Relaxed crystal structures

CdRh2S4 (Fd-3m), relaxed in r2SCAN:
{"group": "Fd-3m", "origin": 2, "cell": {"a": 10.2}, "sites": [["Rh", "16c", 0, 0, 0], ["Cd", "8b", 0.375, 0.375, 0.375], ["S", "32e", 0.2323, 0.2323, 0.2323]]}

CaY2Te4 (Fd-3m), relaxed in r2SCAN:
{"group": "Fd-3m", "origin": 2, "cell": {"a": 12.911}, "sites": [["Y", "16c", 0, 0, 0], ["Ca", "8b", 0.375, 0.375, 0.375], ["Te", "32e", 0.2397, 0.2397, 0.2397]]}

CdRh2Se4 (Fd-3m), relaxed in r2SCAN:
{"group": "Fd-3m", "origin": 2, "cell": {"a": 10.698}, "sites": [["Rh", "16c", 0, 0, 0], ["Cd", "8b", 0.375, 0.375, 0.375], ["Se", "32e", 0.2326, 0.2326, 0.2326]]}

ZnIr2Se4 (Fd-3m), relaxed in PBEsol:
{"group": "Fd-3m", "origin": 2, "cell": {"a": 10.449}, "sites": [["Ir", "16c", 0, 0, 0], ["Zn", "8b", 0.375, 0.375, 0.375], ["Se", "32e", 0.2362, 0.2362, 0.2362]]}

ZnRh2Se4 (Fd-3m), relaxed in PBEsol:
{"group": "Fd-3m", "origin": 2, "cell": {"a": 10.385}, "sites": [["Rh", "16c", 0, 0, 0], ["Zn", "8b", 0.375, 0.375, 0.375], ["Se", "32e", 0.237, 0.237, 0.237]]}
